Relaxed surfaces of CsTe2Y5Ni4Bi4 (P-3m1)

Miller indices refer to the conventional cell with roughly a = 4.5 Å, c = 23.7 Å. A slab's termination, or an adsorbate's site, needn't be the most stable one. Unless it was free, the lattice is the bulk crystal's, which may come from another functional.

A (0001) slab (8 Bi, 2 Cs, 8 Ni, 4 Te and 10 Y atoms), relaxed in r2SCAN+rVV10:
32
Lattice="4.5366 0 0 0 7.8576 0 0 0 40.0247" pbc="T T F"
Cs 0 0 8.456
Te 0 2.646 10.873
Te 2.268 6.52 10.891
Y 2.268 1.326 12.463
Y 0 5.224 12.487
Ni 0 2.619 13.557
Ni 2.268 6.549 13.557
Bi 0 0.002 14.416
Bi 2.268 3.927 14.425
Y 0 2.618 16.284
Y 2.268 6.55 16.281
Ni 0 0 17.217
Ni 2.268 3.929 17.217
Bi 2.268 1.309 18.149
Bi 0 5.239 18.148
Y 0 0 20.013
Y 2.268 3.929 20.012
Bi 0 2.62 21.876
Bi 2.268 6.548 21.877
Ni 0 -0.001 22.808
Ni 2.268 3.929 22.808
Y 2.268 1.311 23.74
Y 0 5.236 23.744
Bi 0 0.002 25.6
Bi 2.268 3.927 25.609
Ni 2.268 1.31 26.468
Ni 0 5.238 26.468
Y 2.268 6.562 27.537
Y 0 2.603 27.561
Te 0 5.266 29.134
Te 2.268 1.283 29.151
Cs 2.268 3.929 31.569

A (11-22) slab (20 Bi, 5 Cs, 20 Ni, 10 Te and 25 Y atoms), relaxed in r2SCAN+rVV10 with the first 34 atoms held:
80
Lattice="7.8576 0 0 0 24.0759 0 0 0 28.7299" pbc="T T F"
Y 3.929 11.183 12.137
Cs 0 23.221 12.137
Bi 6.548 13.012 12.488
Te 2.619 1.793 12.645
Ni 3.929 13.929 12.664
Y 1.31 14.842 12.839
Y 5.238 3.373 12.948
Ni 2.619 4.418 13.149
Bi 3.929 16.671 13.19
Bi 0 5.268 13.312
Ni 1.31 17.521 13.353
Y 6.548 18.566 13.554
Y 2.619 7.097 13.663
Ni 0 8.01 13.838
Te 1.31 20.146 13.857
Bi 5.238 8.926 14.014
Y 0 10.756 14.365
Cs 3.929 22.794 14.365
Bi 2.619 12.585 14.716
Te 6.548 1.366 14.873
Ni 0 13.502 14.892
Y 5.238 14.414 15.067
Y 1.31 2.945 15.176
Ni 6.548 3.991 15.377
Bi 0 16.244 15.418
Bi 3.929 4.84 15.54
Ni 5.238 17.093 15.581
Y 2.619 18.139 15.782
Y 6.548 6.67 15.891
Ni 3.929 7.582 16.066
Te 5.238 19.718 16.085
Bi 1.31 8.499 16.242
Y 3.929 10.328 16.593
Cs 0 22.366 16.593
Te 2.753 3.08 7.833
Y 5.295 4.405 8.633
Bi 0.028 6.241 8.752
Ni 2.625 5.35 8.935
Y 2.649 8.021 9.28
Cs 3.88 23.956 9.349
Bi 5.279 9.816 9.479
Ni 0.014 8.851 9.631
Y 0.031 11.588 10.095
Bi 2.614 13.485 10.169
Te 6.578 2.258 10.338
Y 1.339 3.841 10.642
Ni 0.022 14.36 10.652
Y 5.232 15.25 10.669
Bi 7.846 17.126 10.82
Ni 6.544 4.846 10.966
Bi 3.961 5.764 11.148
Ni 5.269 17.949 11.336
Te 5.079 20.528 11.255
Y 6.578 7.559 11.443
Y 2.584 18.844 11.422
Ni 3.925 8.439 11.62
Bi 1.357 9.368 11.853
Bi 6.5 12.143 16.877
Ni 3.933 13.072 17.11
Y 5.273 2.667 17.308
Y 1.28 13.952 17.287
Ni 2.588 3.563 17.394
Te 2.779 0.983 17.475
Bi 3.896 15.748 17.582
Ni 1.314 16.665 17.764
Bi 0.012 4.386 17.91
Y 2.626 6.261 18.061
Ni 7.836 7.152 18.077
Y 6.518 17.67 18.088
Te 1.279 19.253 18.392
Bi 5.244 8.027 18.561
Y 7.827 9.923 18.635
Ni 7.844 12.66 19.099
Bi 2.579 11.695 19.251
Cs 3.977 21.632 19.381
Y 5.208 13.491 19.45
Ni 5.233 16.161 19.795
Bi 7.83 15.271 19.978
Y 2.562 17.106 20.097
Te 5.104 18.431 20.897

A (11-20) slab (20 Bi, 5 Cs, 20 Ni, 10 Te and 25 Y atoms), relaxed in r2SCAN+rVV10:
80
Lattice="7.8576 0 0 0 23.6447 0 0 0 25.4532" pbc="T T F"
Cs 0 0 7.573
Te 2.798 2.916 7.798
Te 5.059 20.729 7.798
Bi 0.067 6.266 8.073
Bi 5.311 9.91 8.089
Bi 2.546 13.735 8.089
Bi 7.791 17.379 8.073
Y 5.308 4.482 8.297
Y 2.675 8.118 8.266
Y 5.183 15.526 8.266
Y 2.55 19.163 8.297
Ni 2.66 5.406 8.417
Ni 0.039 9.006 8.445
Y 0 11.822 8.434
Ni 7.818 14.639 8.445
Ni 5.198 18.239 8.417
Cs 3.929 0 10.093
Te 6.644 2.653 10.308
Y 3.929 11.822 10.321
Te 1.214 20.991 10.308
Y 1.407 4.266 10.398
Y 6.451 19.379 10.398
Ni 6.599 5.322 10.498
Bi 4.01 6.261 10.524
Y 6.616 8.094 10.48
Ni 3.958 9 10.464
Bi 1.386 9.962 10.517
Bi 6.472 13.683 10.517
Ni 3.899 14.645 10.464
Y 1.242 15.551 10.48
Bi 3.848 17.383 10.524
Ni 1.259 18.323 10.498
Cs 0 0 12.727
Te 2.697 2.643 12.727
Y 5.338 4.211 12.727
Ni 2.716 5.306 12.727
Bi 0.088 6.178 12.727
Y 2.662 8.077 12.727
Ni 0.058 9.027 12.727
Bi 5.252 9.982 12.727
Y 0 11.822 12.727
Bi 2.606 13.663 12.727
Ni 7.8 14.618 12.727
Y 5.196 15.567 12.727
Bi 7.769 17.467 12.727
Ni 5.141 18.339 12.727
Y 2.519 19.434 12.727
Te 5.16 21.001 12.727
Bi 4.01 6.261 14.929
Bi 1.386 9.962 14.937
Bi 6.472 13.683 14.937
Bi 3.848 17.383 14.929
Ni 6.599 5.322 14.955
Y 6.616 8.094 14.973
Ni 3.958 9 14.989
Ni 3.899 14.645 14.989
Y 1.242 15.551 14.973
Ni 1.259 18.323 14.955
Te 6.644 2.653 15.146
Y 1.407 4.266 15.055
Y 3.929 11.822 15.132
Y 6.451 19.379 15.055
Te 1.214 20.991 15.146
Cs 3.929 0 15.361
Ni 2.66 5.406 17.036
Ni 0.039 9.006 17.008
Y 0 11.822 17.02
Ni 7.818 14.639 17.008
Ni 5.198 18.239 17.036
Y 5.308 4.482 17.156
Y 2.675 8.118 17.187
Y 5.183 15.526 17.187
Y 2.55 19.163 17.156
Bi 0.067 6.266 17.381
Bi 5.311 9.91 17.365
Bi 2.546 13.735 17.365
Bi 7.791 17.379 17.381
Te 2.798 2.916 17.655
Te 5.059 20.729 17.655
Cs 0 0 17.88

A (01-13) slab (24 Bi, 6 Cs, 24 Ni, 12 Te and 30 Y atoms), relaxed in r2SCAN+rVV10 with the first 36 atoms held:
96
Lattice="9.0732 0 0 -2.2683 26.4195 0 0 0 26.9285" pbc="T T F"
Y 0 9.584 11.706
Y 4.537 9.584 11.706
Ni 0 21.03 11.854
Ni 4.537 21.03 11.854
Bi 2.268 11.835 12.047
Bi 6.805 11.835 12.047
Y 0 14.086 12.388
Y 4.537 14.086 12.388
Bi 2.268 16.337 12.729
Bi 6.805 16.337 12.729
Ni 0 7.142 12.923
Ni 4.537 7.142 12.923
Y 0 18.589 13.071
Y 4.537 18.589 13.071
Bi 2.268 20.84 13.412
Bi 6.805 20.84 13.412
Ni 0 11.584 13.636
Ni 4.537 11.584 13.636
Y 0 23.151 13.723
Y 4.537 23.151 13.723
Cs 2.268 1.753 14.146
Cs 6.805 1.753 14.146
Te 0 4.75 14.116
Te 4.537 4.75 14.116
Te 2.268 25.175 14.177
Te 6.805 25.175 14.177
Y 2.268 6.774 14.57
Y 6.805 6.774 14.57
Ni 2.268 18.341 14.657
Ni 6.805 18.341 14.657
Bi 0 9.085 14.881
Bi 4.537 9.085 14.881
Y 2.268 11.336 15.222
Y 6.805 11.336 15.222
Ni 2.268 22.783 15.37
Ni 6.805 22.783 15.37
Y 2.269 8.055 8.384
Bi -0.023 10.095 8.494
Bi 4.558 10.099 8.496
Ni 2.268 19.219 8.713
Ni 6.805 19.215 8.714
Y 6.808 12.345 9.013
Y 2.264 12.373 9.014
Bi 0.001 14.574 9.18
Bi 4.535 14.571 9.184
Y 2.268 16.685 9.578
Y 6.805 16.677 9.576
Ni 2.265 5.495 9.736
Ni 6.806 5.296 9.803
Bi 0 19.029 9.825
Bi 4.537 19.027 9.825
Te 2.269 3.069 10.138
Ni 6.804 9.93 10.127
Ni 2.268 9.865 10.159
Te 6.805 2.875 10.271
Y 2.271 21.304 10.28
Y 6.802 21.303 10.28
Cs -2.237 26.342 10.25
Cs 2.236 26.342 10.251
Te 0 23.342 10.547
Te 4.537 23.353 10.549
Y -0.069 4.932 11.118
Y 4.605 4.933 11.118
Ni -0.001 16.579 11.182
Ni 4.537 16.579 11.177
Bi 6.805 7.408 11.258
Bi 2.269 7.383 11.432
Bi 0 13.646 15.533
Bi 4.537 13.574 15.659
Y 2.321 15.814 15.808
Y 6.752 15.814 15.808
Bi 4.537 17.995 16.346
Ni 2.265 8.885 16.392
Ni 6.807 8.883 16.393
Bi 0 17.954 16.35
Y 2.265 20.349 16.518
Y 6.808 20.349 16.518
Ni 2.184 13.216 16.985
Ni 6.891 13.216 16.985
Bi 0 22.687 17.027
Bi 4.537 22.694 17.025
Y 2.269 25.018 17.166
Y 6.804 25.018 17.166
Te 2.269 0.525 17.738
Te 6.804 0.522 17.748
Ni 0 20.175 17.691
Ni 4.536 20.198 17.7
Te 2.246 6.645 17.771
Te 6.826 6.646 17.777
Cs -0.002 3.573 18.001
Cs 4.538 3.592 17.989
Y 4.536 8.681 18.006
Y 0 8.756 18.013
Bi 2.391 10.883 18.435
Bi 6.682 10.883 18.431
Y 0.001 12.701 18.518

A (11-21) slab (20 Bi, 5 Cs, 20 Ni, 10 Te and 25 Y atoms), relaxed in r2SCAN+rVV10 with the first 29 atoms held:
80
Lattice="7.8576 0 0 3.9288 23.7532 0 0 0 27.4122" pbc="T T F"
Y 9.167 15.26 11.675
Bi 3.929 17.114 11.853
Ni 9.167 17.975 11.936
Y 6.548 19.035 12.037
Te 9.167 20.636 12.191
Cs 3.929 23.32 12.448
Te 2.619 2.251 12.706
Y 5.238 3.852 12.859
Ni 2.619 4.911 12.961
Bi 7.858 5.772 13.044
Y 2.619 7.627 13.222
Ni 7.858 8.552 13.31
Bi 5.238 9.481 13.399
Y 7.858 11.335 13.577
Bi 2.619 13.189 13.755
Ni 7.858 14.118 13.844
Y 5.238 15.043 13.933
Bi 7.858 16.898 14.111
Ni 5.238 17.759 14.194
Y 10.477 18.818 14.295
Te 5.238 20.42 14.449
Cs 7.858 23.103 14.706
Te 6.548 2.034 14.964
Y 1.31 3.635 15.117
Ni 6.548 4.695 15.219
Bi 3.929 5.556 15.302
Y 6.548 7.41 15.48
Ni 3.929 8.335 15.568
Bi 9.167 9.264 15.657
Te 2.734 3.109 7.774
Bi 7.876 6.315 8.422
Y 5.287 4.461 8.467
Ni 2.613 5.45 8.688
Y 2.643 8.131 8.773
Bi 5.287 9.925 8.778
Ni 7.871 8.999 9.049
Bi 2.597 13.684 9.129
Y 7.873 11.774 9.271
Y 5.24 15.463 9.466
Bi 7.858 17.328 9.465
Cs 7.654 23.664 9.485
Ni 7.866 14.558 9.569
Te 5.119 20.713 9.661
Ni 5.281 18.169 9.895
Y 10.456 19.132 9.893
Te 6.549 2.496 10.366
Y 1.328 4.084 10.518
Ni 6.54 5.134 10.751
Bi 3.958 6.065 10.843
Y 6.577 7.881 10.974
Ni 3.925 8.783 11.057
Bi 9.222 9.727 11.208
Y 3.939 11.586 11.212
Bi 6.515 13.409 11.545
Ni 3.953 14.382 11.576
Y 3.907 11.094 15.963
Bi 6.488 12.957 15.961
Ni 3.925 13.909 16.109
Y 9.131 14.8 16.197
Bi 3.903 16.619 16.311
Ni 9.175 17.553 16.418
Y 6.52 18.573 16.607
Te 9.135 20.197 16.84
Cs 4.029 22.81 17.172
Y 5.283 3.549 17.262
Ni 2.589 4.438 17.27
Ni 7.844 8.089 17.615
Te 2.797 1.887 17.659
Bi 7.871 5.319 17.708
Y 2.625 7.195 17.675
Y 7.823 10.915 17.903
Bi 5.259 8.979 18.041
Ni 7.825 13.701 18.131
Bi 2.555 12.765 18.397
Y 5.2 14.56 18.395
Ni 5.236 17.285 18.488
Y 10.437 18.166 18.686
Bi 7.818 16.394 18.763
Te 5.064 19.727 19.305
Cs 7.674 22.331 19.694

A (11-21) slab (20 Bi, 5 Cs, 20 Ni, 10 Te and 25 Y atoms), relaxed in r2SCAN+rVV10 with the first 31 atoms held:
80
Lattice="7.8576 0 0 3.9288 23.7532 0 0 0 27.4918" pbc="T T F"
Te 2.619 2.251 11.834
Y 5.238 3.852 11.988
Ni 2.619 4.911 12.09
Bi 7.858 5.772 12.172
Y 2.619 7.627 12.35
Ni 7.858 8.552 12.439
Bi 5.238 9.481 12.528
Y 7.858 11.335 12.706
Bi 2.619 13.189 12.884
Ni 7.858 14.118 12.973
Y 5.238 15.043 13.062
Bi 7.858 16.898 13.239
Ni 5.238 17.759 13.322
Y 10.477 18.818 13.424
Te 5.238 20.42 13.577
Cs 7.858 23.103 13.835
Te 6.548 2.034 14.092
Y 1.31 3.635 14.246
Ni 6.548 4.695 14.348
Bi 3.929 5.556 14.43
Y 6.548 7.41 14.608
Ni 3.929 8.335 14.697
Bi 9.167 9.264 14.786
Y 3.929 11.118 14.964
Bi 6.548 12.973 15.142
Ni 3.929 13.902 15.231
Y 9.167 14.827 15.32
Bi 3.929 16.681 15.497
Ni 9.167 17.542 15.58
Y 6.548 18.602 15.682
Te 9.167 20.203 15.835
Bi 2.698 13.674 8.284
Y 8.121 11.909 8.532
Y 5.3 15.466 8.596
Bi 7.885 17.32 8.591
Ni 7.892 14.537 8.672
Te 5.137 20.674 8.681
Cs 7.842 23.575 8.797
Ni 5.279 18.128 9.021
Y 10.488 19.075 9.015
Te 6.631 2.669 9.246
Bi 3.885 5.986 9.767
Y 1.3 4.146 9.872
Ni 6.48 5.096 10.04
Y 6.452 7.813 10.143
Bi 9.15 9.558 10.165
Ni 3.899 8.692 10.341
Y 3.786 11.526 10.5
Bi 6.484 13.359 10.663
Ni 3.955 14.337 10.711
Y 9.156 15.254 10.813
Bi 3.928 17.054 11.024
Ni 9.196 17.981 11.104
Y 6.539 19.047 11.115
Te 9.147 20.662 11.206
Cs 3.932 23.337 11.279
Cs 3.919 22.884 16.413
Te 2.641 1.799 16.471
Y 5.264 3.416 16.554
Ni 2.61 4.456 16.576
Bi 7.878 5.408 16.633
Y 2.658 7.213 16.857
Ni 7.83 8.114 16.929
Bi 5.257 9.17 17.078
Y 8.037 10.891 17.189
Ni 7.922 13.767 17.278
Bi 2.671 12.804 17.493
Y 5.268 14.613 17.509
Ni 5.29 17.356 17.621
Y 10.469 18.289 17.805
Bi 7.873 16.453 17.891
Te 5.14 19.787 18.397
Ni 6.515 4.339 18.626
Y 1.307 3.408 18.669
Cs 7.87 22.639 18.898
Te 6.651 1.807 19.002
Y 6.524 7.063 19.015
Ni 3.827 7.875 18.954
Bi 3.935 5.152 19.076
Bi 9.179 8.763 19.309

A (12-33) slab (28 Bi, 7 Cs, 28 Ni, 14 Te and 35 Y atoms), relaxed in r2SCAN+rVV10 with the first 42 atoms held:
112
Lattice="12.0027 0 0 -0.8573 24.0607 0 0 0 26.4534" pbc="T T F"
Y 11.145 12.443 11.392
Bi 1.715 14.365 11.533
Ni 6.001 5.918 11.614
Y 4.287 16.287 11.675
Bi 6.859 18.209 11.816
Ni 11.145 9.695 11.909
Y 9.431 20.197 11.945
Cs 3.429 0.55 12.121
Te 6.001 3.291 12.109
Te 0 21.869 12.134
Y 8.573 4.963 12.297
Ni 6.859 15.465 12.333
Bi 11.145 6.951 12.426
Y 1.715 8.874 12.568
Ni 0 19.242 12.629
Bi 4.287 10.796 12.709
Y 6.859 12.718 12.851
Bi 9.431 14.64 12.992
Ni 1.715 6.193 13.073
Y 0 16.562 13.134
Bi 2.572 18.484 13.276
Ni 6.859 9.97 13.369
Y 5.144 20.472 13.405
Cs 11.145 0.825 13.581
Te 1.715 3.566 13.568
Te 7.716 22.144 13.593
Y 4.287 5.238 13.756
Ni 2.572 15.74 13.793
Bi 6.859 7.226 13.886
Y 9.431 9.149 14.027
Ni 7.716 19.517 14.088
Bi 0 11.07 14.169
Y 2.572 12.993 14.31
Ni 9.431 6.468 14.532
Bi 5.144 14.915 14.452
Y 7.716 16.837 14.593
Bi 10.288 18.759 14.735
Ni 2.572 10.245 14.828
Y 0.857 20.747 14.864
Cs 6.859 1.1 15.04
Te 9.431 3.841 15.027
Te 3.429 22.419 15.053
Bi 5.209 10.024 8.258
Y 2.723 8.148 8.373
Bi 10.314 13.779 8.583
Ni 1.062 18.229 8.637
Bi 3.575 17.592 8.695
Cs 0.106 0.011 8.765
Te 2.669 2.969 8.795
Y 7.687 12.01 8.817
Y 0.804 15.692 8.855
Te 8.576 21.092 8.914
Ni 2.704 5.444 8.981
Ni 7.692 9.208 9.203
Y 5.978 19.609 9.158
Bi 7.735 6.408 9.35
Y 5.18 4.594 9.488
Ni 3.404 15.001 9.603
Y 10.28 8.286 9.696
Bi 0.868 10.255 9.731
Ni 8.552 18.76 9.915
Y 3.496 12.149 10.022
Bi 5.943 14.162 10.043
Y 8.571 15.938 10.186
Cs 7.733 0.184 10.293
Ni 10.184 5.669 10.328
Bi 11.063 17.941 10.302
Te 10.29 3.049 10.41
Ni 3.448 9.41 10.478
Y 1.732 19.765 10.554
Te 4.211 21.574 10.566
Y 0.813 4.629 10.828
Ni 11.14 15.204 10.905
Bi 3.456 6.747 11.073
Y 6.061 8.612 11.102
Ni 4.314 18.982 11.201
Bi 8.625 10.52 11.315
Ni 10.307 16.034 15.234
Y -0.008 5.506 15.273
Bi 2.605 7.536 15.287
Y 5.151 9.452 15.479
Ni 3.454 19.78 15.48
Bi 7.791 11.272 15.698
Y 10.212 13.313 15.728
Ni 5.14 6.739 15.924
Bi 0.851 15.074 15.979
Y 3.417 17.126 16.019
Ni 10.332 10.437 16.089
Bi 6.056 18.948 16.222
Y 8.521 21.136 16.33
Ni 6.123 16.234 16.515
Te 5.284 4.165 16.564
Y 7.735 6.054 16.672
Te 11.098 22.669 16.728
Ni 11.24 20.104 16.797
Cs 2.606 1.479 16.93
Bi 10.319 7.861 16.922
Y 0.92 9.714 16.898
Y 6.088 13.46 16.999
Ni 0.891 7.013 17.205
Bi 3.432 11.677 17.167
Y 11.14 17.383 17.405
Ni 5.927 10.66 17.535
Bi 8.572 15.482 17.472
Y 4.447 21.115 17.566
Ni 1.556 16.83 17.785
Bi 1.747 19.434 17.809
Y 3.479 6.122 17.966
Te 6.754 22.898 18.086
Te 0.865 4.646 18.214
Bi 5.866 8.102 18.287
Cs 10.162 1.673 18.394

A (11-23) slab (20 Bi, 5 Cs, 20 Ni, 10 Te and 25 Y atoms), relaxed in r2SCAN+rVV10 with the first 39 atoms held:
80
Lattice="7.8576 0 0 3.9288 24.6044 0 0 0 30.1474" pbc="T T F"
Te 2.619 1.336 12.55
Ni 5.238 17.563 12.499
Y 10.477 18.586 12.793
Y 3.929 10.734 12.894
Y 5.238 2.882 12.995
Te 5.238 20.131 13.238
Ni 2.619 3.905 13.289
Bi 6.548 12.524 13.409
Bi 7.858 4.736 13.528
Ni 3.929 13.421 13.667
Y 9.167 14.314 13.924
Y 2.619 6.527 14.043
Cs 7.858 22.722 13.984
Ni 7.858 7.42 14.3
Bi 3.929 16.104 14.439
Bi 5.238 8.316 14.559
Te 6.548 0.709 14.729
Ni 9.167 16.935 14.679
Y 6.548 17.958 14.973
Y 7.858 10.106 15.074
Y 1.31 2.255 15.174
Te 9.167 19.504 15.418
Ni 6.548 3.278 15.469
Bi 2.619 11.897 15.589
Bi 3.929 4.109 15.708
Ni 7.858 12.793 15.847
Y 5.238 13.686 16.104
Y 6.548 5.899 16.223
Cs 3.929 22.095 16.164
Ni 3.929 6.792 16.48
Bi 7.858 15.477 16.619
Bi 1.31 7.689 16.738
Te 2.619 0.082 16.909
Ni 5.238 16.308 16.858
Y 10.477 17.331 17.153
Y 3.929 9.479 17.254
Y 5.238 1.627 17.354
Ni 2.619 2.65 17.649
Te 5.238 18.877 17.598
Te 2.734 3.202 7.76
Y 5.289 4.382 8.771
Cs 3.695 0.041 9.028
Bi 7.884 6.154 9.072
Ni 2.619 5.265 9.179
Y 2.652 7.877 9.763
Bi 5.285 9.627 10.122
Te 6.562 2.038 10.24
Ni 7.873 8.658 10.192
Y 1.327 3.607 10.739
Y 7.898 11.333 10.905
Ni 6.542 4.542 11.146
Bi 2.62 13.201 11.141
Bi 3.958 5.438 11.419
Ni 7.891 14.047 11.7
Y 5.23 14.94 11.775
Cs 3.925 23.484 11.773
Y 6.577 7.197 11.877
Ni 3.926 8.055 12.132
Bi 7.868 16.797 12.089
Bi 9.215 8.955 12.452
Bi 6.501 11.26 17.702
Bi 7.845 3.42 18.042
Ni 3.935 12.16 18.021
Y 9.138 13.023 18.269
Y 2.627 5.271 18.377
Ni 7.824 6.174 18.443
Bi 3.893 14.784 18.734
Bi 5.239 7.015 19.003
Ni 9.174 15.675 18.994
Y 7.826 8.889 19.246
Y 6.53 16.635 19.373
Te 9.139 18.213 19.83
Bi 2.584 10.598 20.026
Ni 7.851 11.572 19.962
Y 5.216 12.378 20.388
Cs 6.162 20.472 20.908
Ni 5.253 14.998 20.962
Bi 7.852 14.091 21.073
Y 2.574 15.977 21.347
Te 5.147 17.159 22.261

A (12-33) slab (28 Bi, 7 Cs, 28 Ni, 14 Te and 35 Y atoms), relaxed in r2SCAN+rVV10 with the first 44 atoms held:
112
Lattice="12.0027 0 0 -0.8573 24.0607 0 0 0 26.5019" pbc="T T F"
Ni 4.287 18.968 11.311
Bi 8.573 10.521 11.392
Y 11.145 12.443 11.533
Bi 1.715 14.365 11.675
Ni 6.001 5.918 11.755
Y 4.287 16.287 11.816
Bi 6.859 18.209 11.958
Ni 11.145 9.695 12.051
Y 9.431 20.197 12.087
Cs 3.429 0.55 12.263
Te 6.001 3.291 12.25
Te 0 21.869 12.276
Y 8.573 4.963 12.439
Ni 6.859 15.465 12.475
Bi 11.145 6.951 12.568
Y 1.715 8.874 12.709
Ni 0 19.242 12.771
Bi 4.287 10.796 12.851
Y 6.859 12.718 12.992
Bi 9.431 14.64 13.134
Ni 1.715 6.193 13.214
Y 0 16.562 13.276
Bi 2.572 18.484 13.417
Ni 6.859 9.97 13.51
Y 5.144 20.472 13.546
Cs 11.145 0.825 13.722
Te 1.715 3.566 13.709
Te 7.716 22.144 13.735
Y 4.287 5.238 13.898
Ni 2.572 15.74 13.934
Bi 6.859 7.226 14.027
Y 9.431 9.149 14.169
Ni 7.716 19.517 14.23
Bi 0 11.07 14.31
Y 2.572 12.993 14.452
Bi 5.144 14.915 14.593
Ni 9.431 6.468 14.674
Y 7.716 16.837 14.735
Bi 10.288 18.759 14.876
Ni 2.572 10.245 14.969
Y 0.857 20.747 15.006
Cs 6.859 1.1 15.181
Te 9.431 3.841 15.169
Te 3.429 22.419 15.194
Bi 0.085 6.195 8.297
Bi 5.141 9.998 8.397
Y 2.511 8.154 8.474
Bi 10.293 13.776 8.725
Bi 3.567 17.594 8.831
Ni 1.051 18.223 8.774
Cs 0.084 0.117 8.864
Y 7.625 12.001 8.916
Y 0.787 15.687 8.995
Te 2.808 2.866 9.073
Ni 2.507 5.43 9.077
Te 8.57 21.093 9.061
Ni 7.619 9.189 9.312
Y 5.974 19.608 9.295
Bi 7.753 6.407 9.54
Y 5.167 4.592 9.632
Y 10.334 8.329 9.749
Ni 3.4 15.014 9.746
Bi 0.88 10.346 9.934
Ni 8.549 18.76 10.058
Y 3.5 12.146 10.164
Bi 5.939 14.167 10.19
Ni 10.31 5.685 10.305
Y 8.568 15.936 10.323
Cs 7.68 0.214 10.379
Bi 11.059 17.937 10.448
Ni 3.421 9.411 10.63
Te 10.23 3.012 10.706
Y 1.721 19.768 10.689
Te 4.207 21.564 10.714
Y 0.815 4.56 10.944
Ni 11.135 15.205 11.046
Bi 3.43 6.718 11.161
Y 6.028 8.601 11.237
Y 0.001 5.503 15.393
Bi 2.595 7.553 15.407
Ni 10.312 16.035 15.377
Ni 3.453 19.783 15.621
Y 5.156 9.448 15.662
Bi 7.807 11.263 15.842
Y 10.212 13.316 15.865
Ni 5.142 6.737 16.068
Bi 0.849 15.08 16.113
Ni 10.334 10.426 16.236
Y 3.416 17.134 16.157
Bi 6.055 18.96 16.362
Y 8.523 21.139 16.467
Y 7.749 6.014 16.72
Ni 6.126 16.262 16.656
Te 5.279 4.176 16.782
Ni 11.242 20.106 16.94
Te 11.101 22.667 16.883
Cs 2.608 1.469 17.028
Y 0.877 9.698 17.02
Bi 10.292 7.83 17.086
Y 6.108 13.518 17.135
Ni 0.898 7.009 17.349
Bi 3.343 11.636 17.379
Y 11.153 17.391 17.543
Ni 5.858 11.045 17.573
Bi 8.587 15.504 17.619
Y 4.445 21.123 17.707
Ni 1.567 16.828 17.931
Y 3.46 6.18 18.046
Bi 1.751 19.435 17.953
Te 6.757 22.899 18.237
Te 0.924 4.649 18.356
Cs 10.181 1.651 18.499

A (21-30) slab (28 Bi, 7 Cs, 28 Ni, 14 Te and 35 Y atoms), relaxed in r2SCAN+rVV10:
112
Lattice="12.0027 0 0 0 23.6447 0 0 0 27.2696" pbc="T T F"
Te 5.052 20.662 8.308
Y 2.527 19.1 8.372
Cs 7.772 0.118 8.698
Bi 5.241 10.023 8.785
Y 5.071 15.47 8.817
Ni 5.062 18.145 8.913
Bi 7.655 17.313 9.064
Bi 7.796 6.294 9.276
Te 10.502 2.866 9.377
Ni 7.618 8.962 9.445
Y 7.713 11.839 9.44
Ni 7.606 14.631 9.455
Bi 10.216 13.7 9.583
Y 10.33 8.102 9.739
Y 10.245 18.961 9.691
Ni 10.205 5.357 9.903
Te 0.682 20.837 9.935
Bi 0.878 9.878 10.05
Y 0.787 15.449 10.064
Ni 0.821 18.159 10.214
Cs 3.369 23.581 10.213
Y 0.874 4.413 10.336
Bi 3.445 6.189 10.568
Ni 3.449 9.025 10.63
Y 3.334 11.791 10.628
Ni 3.413 14.633 10.737
Bi 3.358 17.33 10.761
Te 6.012 2.649 11.023
Ni 6.059 5.301 11.141
Y 5.974 19.352 11.082
Y 5.931 8.039 11.214
Bi 5.916 13.646 11.239
Te 8.605 20.908 11.439
Y 8.587 4.134 11.636
Bi 8.6 9.93 11.718
Y 8.542 15.539 11.693
Ni 8.563 18.272 11.686
Cs 11.121 0.04 11.937
Y 11.212 11.809 12.036
Ni 11.136 8.985 12.127
Ni 11.151 14.618 12.142
Bi 11.157 6.227 12.226
Bi 11.14 17.355 12.199
Te 1.769 2.641 12.631
Y 1.763 8.097 12.583
Y 1.653 19.413 12.595
Ni 1.732 5.327 12.678
Bi 1.694 13.706 12.658
Te 4.232 21.006 13.046
Y 4.365 4.237 13.095
Bi 4.268 9.996 13.146
Ni 4.245 18.35 13.127
Y 4.291 15.576 13.164
Cs 6.859 0 13.635
Bi 6.905 6.168 13.624
Ni 6.878 9.024 13.63
Y 6.859 11.822 13.635
Ni 6.84 14.621 13.639
Bi 6.812 17.477 13.646
Ni 9.472 5.295 14.143
Y 9.427 8.068 14.105
Bi 9.45 13.648 14.124
Te 9.485 2.639 14.224
Y 9.353 19.408 14.174
Bi 0.021 9.939 14.611
Ni 11.985 18.317 14.592
Te 11.948 21.003 14.639
Y 0.062 4.231 14.674
Y 11.954 15.548 14.687
Bi 2.56 17.418 15.044
Bi 2.577 6.289 15.071
Ni 2.566 9.027 15.128
Ni 2.581 14.66 15.143
Y 2.505 11.835 15.234
Cs 2.597 23.605 15.332
Ni 5.154 5.373 15.584
Y 5.176 8.106 15.577
Bi 5.118 13.714 15.552
Y 5.13 19.511 15.634
Te 5.113 2.737 15.831
Bi 7.802 9.998 16.031
Y 7.786 15.606 16.056
Ni 7.659 18.344 16.129
Y 7.743 4.293 16.187
Te 7.705 20.996 16.247
Bi 10.359 6.315 16.509
Ni 10.304 9.011 16.533
Y 10.383 11.854 16.642
Ni 10.268 14.62 16.639
Bi 10.272 17.456 16.701
Y 0.84 19.232 16.933
Cs 10.348 0.064 17.057
Ni 0.894 5.486 17.056
Y 0.928 8.196 17.206
Bi 0.836 13.766 17.219
Te 1.033 2.808 17.334
Ni 3.512 18.287 17.366
Y 3.388 15.543 17.53
Y 3.473 4.683 17.578
Bi 3.501 9.945 17.687
Ni 6.111 9.013 17.814
Y 6.004 11.806 17.829
Ni 6.099 14.683 17.824
Te 3.215 20.779 17.893
Bi 5.922 17.351 17.994
Bi 6.063 6.331 18.205
Ni 8.655 5.499 18.357
Y 8.646 8.174 18.453
Bi 8.476 13.622 18.485
Cs 5.945 23.527 18.572
Y 11.19 4.545 18.898
Te 8.665 2.983 18.961
